Relaxed crystal structures

RbK2AlP2 (Ibam), relaxed in HSEsol:
{"group": "Ibam", "cell": {"a": 7.998, "b": 13.738, "c": 6.437}, "sites": [["Rb", "4a", 0, 0, 0.25], ["K", "8j", 0.1869, 0.3151, 0], ["Al", "4b", 0.5, 0, 0.25], ["P", "8j", 0.1691, 0.5894, 0]]}

K2LiAlP2 (Ibam), relaxed in HSEsol:
{"group": "Ibam", "cell": {"a": 6.085, "b": 14.632, "c": 6.045}, "sites": [["Li", "4a", 0, 0, 0.25], ["K", "8j", 0.2732, 0.3262, 0], ["Al", "4b", 0.5, 0, 0.25], ["P", "8j", 0.2214, 0.589, 0]]}

K2LiAlP2 (P-4m2), relaxed in HSEsol:
{"group": "P-4m2", "cell": {"a": 4.147, "c": 7.573}, "sites": [["Al", "1a", 0, 0, 0], ["Li", "1b", 0.5, 0.5, 0], ["P", "2g", 0, 0.5, 0.1788], ["K", "2g", 0, 0.5, 0.6486]]}

KAlTe2 (I4/mcm), relaxed in HSEsol:
{"group": "I4/mcm", "cell": {"a": 8.522, "c": 6.892}, "sites": [["K", "4a", 0, 0, 0.25], ["Al", "4b", 0, 0.5, 0.25], ["Te", "8h", 0.1651, 0.6651, 0]]}

KAlTe2 (I-4m2), relaxed in HSEsol:
{"group": "I-4m2", "cell": {"a": 4.166, "c": 14.832}, "sites": [["K", "2a", 0, 0, 0], ["Al", "2c", 0, 0.5, 0.25], ["Te", "4e", 0, 0, 0.3573]]}

KAlTe2 (I-42d), relaxed in HSEsol:
{"group": "I-42d", "cell": {"a": 7.782, "c": 9.311}, "sites": [["Al", "4a", 0, 0, 0], ["K", "4b", 0, 0, 0.5], ["Te", "8d", 0.1642, 0.25, 0.125]]}

K4NaAl5Te10 (I-4), relaxed in HSEsol:
{"group": "I-4", "cell": {"a": 17.085, "c": 9.49}, "sites": [["Al", "2a", 0, 0, 0], ["Al", "2d", 0, 0.5, 0.75], ["Na", "2b", 0, 0, 0.5], ["Na", "2c", 0, 0.5, 0.25], ["Al", "8g", 0.4016, 0.7984, -0.0025], ["Al", "8g", 0.104, 0.2035, 0.2574], ["K", "8g", 0.4074, 0.8078, 0.5019], ["K", "8g", 0.0981, 0.1905, 0.7446], ["Te", "8g", 0.1184, 0.0752, 0.1104], ["Te", "8g", 0.5148, 0.8628, 0.1368], ["Te", "8g", 0.9125, 0.6546, 0.1555], ["Te", "8g", 0.3235, 0.4757, 0.1038], ["Te", "8g", 0.7206, 0.2626, 0.1148]]}

K4LiAl5Te10 (I-4), relaxed in HSEsol:
{"group": "I-4", "cell": {"a": 16.776, "c": 9.688}, "sites": [["Al", "2a", 0, 0, 0], ["Al", "2d", 0, 0.5, 0.75], ["Li", "2b", 0, 0, 0.5], ["Li", "2c", 0, 0.5, 0.25], ["Al", "8g", 0.402, 0.7962, -0.0052], ["Al", "8g", 0.1052, 0.2068, 0.263], ["K", "8g", 0.4141, 0.8117, 0.4981], ["K", "8g", 0.0964, 0.1849, 0.7469], ["Te", "8g", 0.1188, 0.082, 0.1033], ["Te", "8g", 0.5135, 0.8596, 0.1424], ["Te", "8g", 0.9106, 0.6453, 0.1708], ["Te", "8g", 0.3301, 0.4804, 0.0919], ["Te", "8g", 0.725, 0.2606, 0.1073]]}

KAlTe2 (P212121), relaxed in HSEsol:
{"group": "P2_12_12_1", "cell": {"a": 7.634, "b": 7.569, "c": 9.699}, "sites": [["K", "4a", 0.0159, 0.1846, 0.1061], ["Al", "4a", 0.0301, 0.7435, 0.8767], ["Te", "4a", 0.1625, 0.5017, 0.7169], ["Te", "4a", 0.1808, 0.0918, 0.4484]]}

K4NaAl5Te10 (I4/m), relaxed in HSEsol:
{"group": "I4/m", "cell": {"a": 18.886, "c": 6.857}, "sites": [["Na", "4e", 0, 0, 0.2498], ["K", "16i", 0.3999, 0.7987, 0.25], ["Al", "4d", 0, 0.5, 0.25], ["Al", "16i", 0.0984, 0.197, 0.25], ["Te", "8h", 0.1982, 0.232, 0], ["Te", "8h", 0.6003, 0.0331, 0], ["Te", "8h", 1.001, 0.8386, 0], ["Te", "8h", 0.4039, 0.6295, 0], ["Te", "8h", 0.7979, 0.4331, 0]]}

K4NaAl5Te10 (P1), relaxed in HSEsol:
{"group": "P1", "cell": {"a": 7.58, "b": 12.946, "c": 15.442, "alpha": 77.81, "beta": 76.01, "gamma": 73.05}, "sites": [["Na", "1a", 0.09, 0.58, 0.24], ["Na", "1a", 0.3324, 0.7194, 0.6149], ["K", "1a", 0.9304, 0.1416, 0.0124], ["K", "1a", 0.4923, 0.3873, 0.5812], ["K", "1a", 0.7276, 0.7697, 0.7846], ["K", "1a", 0.2765, 0.9922, 0.3901], ["K", "1a", 0.073, 0.3155, 0.4785], ["K", "1a", 0.7173, 0.5301, 0.0722], ["K", "1a", 0.8888, 0.9139, 0.2766], ["K", "1a", 0.5125, 0.1592, 0.8483], ["Al", "1a", 0.6767, 0.2844, 0.2992], ["Al", "1a", 0.3381, 0.4783, 0.8945], ["Al", "1a", 0.8834, 0.6746, 0.5077], ["Al", "1a", 0.5283, 0.8812, 0.1039], ["Al", "1a", 0.0886, 0.064, 0.712], ["Al", "1a", 0.2866, 0.2378, 0.1463], ["Al", "1a", 0.9363, 0.4212, 0.7537], ["Al", "1a", 0.4876, 0.6292, 0.3485], ["Al", "1a", 0.13, 0.8238, 0.9639], ["Al", "1a", 0.6765, 0.0205, 0.5584], ["Te", "1a", 1.0027, 0.1602, 0.2401], ["Te", "1a", 0.6853, 0.3602, 0.8842], ["Te", "1a", 0.2033, 0.5518, 0.4398], ["Te", "1a", 0.8742, 0.7595, 0.0949], ["Te", "1a", 0.4047, 0.9334, 0.649], ["Te", "1a", 0.4171, 0.3713, 0.2029], ["Te", "1a", 0.1486, 0.545, 0.7626], ["Te", "1a", 0.613, 0.7548, 0.416], ["Te", "1a", 0.3459, 0.9449, 0.9726], ["Te", "1a", 0.8195, 0.1443, 0.6187], ["Te", "1a", 0.7615, 0.454, 0.3312], ["Te", "1a", 0.3907, 0.6496, 0.9335], ["Te", "1a", 0.9601, 0.8485, 0.5324], ["Te", "1a", 0.5527, 0.0571, 0.1524], ["Te", "1a", 0.1839, 0.2421, 0.7131], ["Te", "1a", 0.1552, 0.3441, 0.0032], ["Te", "1a", 0.7328, 0.5461, 0.6374], ["Te", "1a", 0.3406, 0.7507, 0.2155], ["Te", "1a", 0.9239, 0.9516, 0.8513], ["Te", "1a", 0.5239, 0.1537, 0.4289]]}
